Relaxed point defects in SiTe2 (I-42d)

Each is one defect in a periodic cell, named by the atoms that it adds and removes. Nearby atoms may have rearranged, and its site needn't be the most stable one. Unless it was free, the lattice is the bulk crystal's, which may come from another functional.

B in place of one Si atom (BSi15Te32, charge -1), relaxed in r2SCAN:
48
Lattice="-12.5068 0 0 0 -12.5068 0 0 0 21.1632" pbc="T T T"
Te -0.327 -9.727 0.009
Te -9.67 -11.909 0.154
Te -11.927 -2.995 0.154
B -11.426 -10.955 1.284
Si -1.037 -1.492 1.385
Te -0.265 -6.259 2.286
Te -10.154 -9.444 2.435
Te -12.428 -12.292 2.827
Te -2.615 -2.934 2.764
Si -11.602 -7.92 3.787
Si -1.194 -4.628 3.961
Te -0.779 -9.218 5.145
Te -9.7 -6.931 5.153
Te -11.957 -3.326 5.216
Te -3.012 -5.587 5.456
Si -10.954 -5.245 6.516
Si -1.638 -7.351 6.612
Te -6.261 -6.397 7.63
Te -9.345 -3.778 7.796
Te -3.092 -8.868 8.025
Te -12.477 -6.327 8.212
Si -7.855 -5.239 9.193
Si -4.673 -7.395 9.309
Te -9.214 -6.878 10.531
Te -6.863 -3.34 10.537
Te -3.339 -5.692 10.585
Te -5.663 -9.205 10.779
Si -5.211 -4.634 11.914
Si -7.381 -7.827 11.996
Te -6.421 -12.463 12.965
Te -3.738 -3.032 13.174
Te -8.897 -9.303 13.368
Te -6.335 -6.16 13.573
Si -5.21 -1.507 14.541
Si -7.379 -10.856 14.663
Te -5.639 -9.479 15.84
Te -3.295 -0.469 15.808
Te -6.828 -2.836 15.918
Te -9.193 -11.819 16.144
Si -4.569 -11.323 17.21
Si -7.768 -0.989 17.381
Te -12.414 -0.209 18.194
Te -2.889 -9.898 18.406
Te -9.148 -2.537 18.801
Te -6.104 -12.375 18.905
Si -1.443 -11.464 19.781
Si -10.87 -1.109 19.987
Te -2.874 -0.627 21.012

B in place of one Si atom (BSi15Te32, charge +1), loosely relaxed in r2SCAN:
48
Lattice="-12.5068 0 0 0 -12.5068 0 0 0 21.1632" pbc="T T T"
Te -11.857 -2.998 0.261
Si -1.081 -1.556 1.416
B -11.499 -10.994 1.546
Te -0.262 -6.275 2.297
Te -10.193 -9.431 2.465
Te -2.635 -3 2.768
Te -12.479 -12.367 2.917
Si -11.6 -7.866 3.886
Si -1.202 -4.673 4.02
Te -0.748 -9.207 5.201
Te -9.653 -6.893 5.166
Te -11.963 -3.337 5.219
Te -3.036 -5.613 5.486
Si -10.929 -5.226 6.555
Si -1.628 -7.338 6.676
Te -6.235 -6.398 7.655
Te -9.299 -3.766 7.793
Te -3.07 -8.85 8.087
Te -12.451 -6.311 8.241
Si -7.818 -5.22 9.22
Si -4.674 -7.386 9.365
Te -9.222 -6.839 10.532
Te -6.825 -3.302 10.535
Te -3.311 -5.688 10.616
Te -5.669 -9.203 10.825
Si -5.21 -4.638 11.907
Si -7.377 -7.775 11.992
Te -6.488 -12.471 12.998
Te -3.764 -3.033 13.205
Te -8.887 -9.262 13.38
Te -6.347 -6.12 13.597
Si -5.242 -1.506 14.542
Si -7.387 -10.814 14.67
Te -5.64 -9.39 15.808
Te -3.318 -0.402 15.759
Te -6.802 -2.818 16.022
Te -9.184 -11.771 16.217
Si -4.578 -11.246 17.129
Si -7.697 -0.907 17.398
Te -0.06 -0.59 17.924
Te -2.774 -9.944 18.344
Te -6.047 -12.247 18.911
Te -8.904 -2.363 19.117
Si -1.483 -11.748 19.512
Si -11.046 -1.279 19.796
Te -10.15 -11.565 20.824
Te -12.468 -10.037 20.788
Te -2.881 -0.584 21.064

B in place of one Si atom (BSi15Te32, atomic moments summing to 0.6 μB), loosely relaxed in r2SCAN:
48
Lattice="-12.5068 0 0 0 -12.5068 0 0 0 21.1632" pbc="T T T"
Te -11.866 -2.881 0.241
B -11.436 -10.886 1.381
Si -1.022 -1.426 1.468
Te -0.209 -6.152 2.286
Te -10.126 -9.34 2.405
Te -2.589 -2.861 2.833
Te -12.365 -12.222 2.883
Si -11.554 -7.809 3.804
Si -1.163 -4.573 4.01
Te -0.738 -9.142 5.1
Te -9.643 -6.855 5.163
Te -11.947 -3.285 5.296
Te -3.001 -5.566 5.44
Si -1.628 -7.323 6.61
Si -10.92 -5.212 6.567
Te -6.251 -6.373 7.624
Te -3.088 -8.888 7.95
Te -9.325 -3.757 7.865
Te -12.464 -6.33 8.216
Si -7.832 -5.253 9.229
Si -4.659 -7.429 9.264
Te -9.196 -6.92 10.521
Te -3.309 -5.757 10.565
Te -6.835 -3.395 10.627
Te -5.666 -9.278 10.667
Si -7.353 -7.918 11.938
Si -5.174 -4.743 11.937
Te -6.335 -0.088 12.948
Te -8.858 -9.458 13.252
Te -3.702 -3.191 13.269
Te -6.287 -6.311 13.565
Si -7.349 -10.97 14.587
Si -5.19 -1.634 14.573
Te -5.633 -9.571 15.781
Te -6.828 -2.96 15.944
Te -3.294 -0.591 15.883
Te -9.185 -11.921 16.055
Si -4.609 -11.403 17.187
Si -7.774 -1.063 17.322
Te -0.049 -0.326 18.062
Te -2.989 -9.926 18.438
Te -9.17 -2.525 18.834
Te -6.158 -12.432 18.885
Si -1.486 -11.522 19.676
Si -10.978 -1.105 19.86
Te -9.895 -11.604 20.994
Te -0.126 -9.765 20.95
Te -2.857 -0.5 21.144
